Relaxed structures: Fm-3m Au(110) on P63mc CdS(10-10)

7 cells of Au(110) on 3 of CdS(10-10), with [001] along [1-210]; the film is strained by +0.9% and −0.3% in the plane and −0.3% along its normal. The learned potential PET-MAD placed the film on the substrate, for up to three pairs of terminations. DFT then relaxed up to 6 Å on each side of the interface, with the rest of the substrate held and the rest of the film rigid, and the same atoms of each slab alone.

The interface (Au56Cd36S36), relaxed in r2SCAN+rVV10:
128
Lattice="4.1492 0 0 0 20.2823 0 0 0 44.8" pbc="T T F"
S 2.075 4.019 6.573
S 2.075 10.78 6.573
S 2.075 17.541 6.573
Cd 2.078 6.305 7.325
Cd 2.078 13.066 7.325
Cd 2.078 19.826 7.325
Cd 0 3.365 7.814
Cd 0 10.125 7.814
Cd 0 16.886 7.814
S 0.002 0.775 7.962
S 0.002 7.536 7.962
S 0.002 14.296 7.962
S 0 4.176 10.279
S 0 10.937 10.279
S 0 17.698 10.279
Cd 0 6.713 10.381
Cd 0 13.474 10.381
Cd 0 20.235 10.381
S 2.075 0.842 11.506
Cd 2.075 3.383 11.506
S 2.075 7.603 11.506
Cd 2.075 10.144 11.506
S 2.075 14.364 11.506
Cd 2.075 16.905 11.506
Cd 2.075 0.003 13.901
S 2.075 4.223 13.901
Cd 2.075 6.763 13.901
S 2.075 10.984 13.901
Cd 2.075 13.524 13.901
S 2.075 17.744 13.901
S 0 0.842 15.099
Cd 0 3.383 15.099
S 0 7.603 15.099
Cd 0 10.144 15.099
S 0 14.364 15.099
Cd 0 16.905 15.099
Cd 0 0.003 17.494
S 0 4.223 17.494
Cd 0 6.763 17.494
S 0 10.984 17.494
Cd 0 13.524 17.494
S 0 17.744 17.494
S 2.075 0.842 18.692
Cd 2.075 3.383 18.692
S 2.075 7.603 18.692
Cd 2.075 10.144 18.692
S 2.075 14.364 18.692
Cd 2.075 16.905 18.692
Cd 2.075 0.003 21.088
S 2.075 4.223 21.088
Cd 2.075 6.763 21.088
S 2.075 10.984 21.088
Cd 2.075 13.524 21.088
S 2.075 17.744 21.088
Cd 0 16.867 22.236
S 0 0.835 22.297
Cd 0 3.367 22.252
S 0 7.585 22.296
Cd 0 10.134 22.272
S 0 14.34 22.291
S 0.003 11.04 24.645
S 0.001 17.786 24.58
Cd 0.004 0.041 24.707
S 0.006 4.127 24.669
Cd 0.004 6.671 24.687
Cd 0.001 13.593 24.742
Cd 2.077 10.1 25.715
S 2.078 7.567 25.796
Cd 2.075 17.119 25.842
S 2.076 14.45 25.887
S 2.078 0.673 26.028
Cd 2.081 3.436 25.952
Au 2.079 19.247 27.95
Au 2.08 7.731 28.221
Au 2.08 13.605 28.168
Au 2.079 1.94 28.279
Au 2.08 4.849 28.302
Au 2.081 10.714 28.349
Au 2.08 16.503 28.439
Au 0.005 0.498 29.541
Au 0.006 9.229 29.529
Au 0.006 12.152 29.538
Au 0.006 17.986 29.529
Au 0.005 3.406 29.557
Au 0.005 6.308 29.581
Au 0.006 15.026 29.615
Au 2.08 7.788 31.009
Au 2.081 13.548 31.005
Au 2.08 19.369 30.981
Au 2.08 1.975 31.072
Au 2.08 4.887 31.116
Au 2.081 10.668 31.13
Au 2.081 16.461 31.172
Au 0.006 0.524 32.484
Au 0.005 3.426 32.486
Au 0.006 6.344 32.5
Au 0.006 9.21 32.486
Au 0.006 12.125 32.489
Au 0.006 14.993 32.513
Au 0.006 17.946 32.473
Au 2.08 1.982 33.955
Au 2.08 4.879 33.955
Au 2.08 7.777 33.955
Au 2.08 10.674 33.955
Au 2.08 13.572 33.955
Au 2.08 16.469 33.955
Au 2.08 19.366 33.955
Au 0.003 0.533 35.359
Au 0.003 3.431 35.359
Au 0.003 6.328 35.359
Au 0.003 9.226 35.359
Au 0.003 12.123 35.359
Au 0.003 15.021 35.359
Au 0.003 17.918 35.359
Au 2.08 1.978 36.946
Au 2.08 4.876 36.946
Au 2.08 7.773 36.946
Au 2.08 10.671 36.946
Au 2.08 13.568 36.946
Au 2.08 16.466 36.946
Au 2.08 19.363 36.946
Au 0.008 0.529 38.189
Au 0.008 3.426 38.189
Au 0.008 6.324 38.189
Au 0.008 9.221 38.189
Au 0.008 12.119 38.189
Au 0.008 15.016 38.189
Au 0.008 17.914 38.189

The strained slab of Fm-3m Au(110) alone (Au56), relaxed in r2SCAN+rVV10:
56
Lattice="4.1492 0 0 0 20.2823 0 0 0 23.04" pbc="T T F"
Au 2.082 1.984 6.544
Au 2.081 4.882 6.546
Au 2.079 7.778 6.546
Au 2.079 10.677 6.546
Au 2.081 13.578 6.545
Au 2.082 16.472 6.544
Au 2.083 19.369 6.545
Au 0.006 0.536 7.787
Au 0.006 3.433 7.786
Au 0.005 6.33 7.789
Au 0.004 9.229 7.785
Au 0.005 12.127 7.783
Au 0.006 15.024 7.788
Au 0.007 17.92 7.788
Au 2.077 1.984 9.372
Au 2.081 4.881 9.373
Au 2.083 7.78 9.374
Au 2.08 10.676 9.373
Au 2.08 13.572 9.372
Au 2.081 16.47 9.372
Au 2.079 19.369 9.373
Au 0.003 0.535 10.771
Au 0.004 3.433 10.771
Au 0.007 6.331 10.771
Au 0.007 9.228 10.771
Au 0.005 12.126 10.771
Au 0.006 15.023 10.771
Au 0.005 17.92 10.772
Au 2.079 1.984 12.262
Au 2.079 4.882 12.262
Au 2.079 7.779 12.262
Au 2.079 10.677 12.262
Au 2.079 13.574 12.262
Au 2.079 16.472 12.262
Au 2.079 19.369 12.262
Au 0.003 0.536 13.666
Au 0.003 3.433 13.666
Au 0.003 6.331 13.666
Au 0.003 9.228 13.666
Au 0.003 12.126 13.666
Au 0.003 15.023 13.666
Au 0.003 17.921 13.666
Au 2.079 1.981 15.253
Au 2.079 4.878 15.253
Au 2.079 7.776 15.253
Au 2.079 10.674 15.253
Au 2.079 13.571 15.253
Au 2.079 16.468 15.253
Au 2.079 19.366 15.253
Au 0.007 0.531 16.496
Au 0.007 3.429 16.496
Au 0.007 6.326 16.496
Au 0.007 9.224 16.496
Au 0.007 12.121 16.496
Au 0.007 15.019 16.496
Au 0.007 17.916 16.496
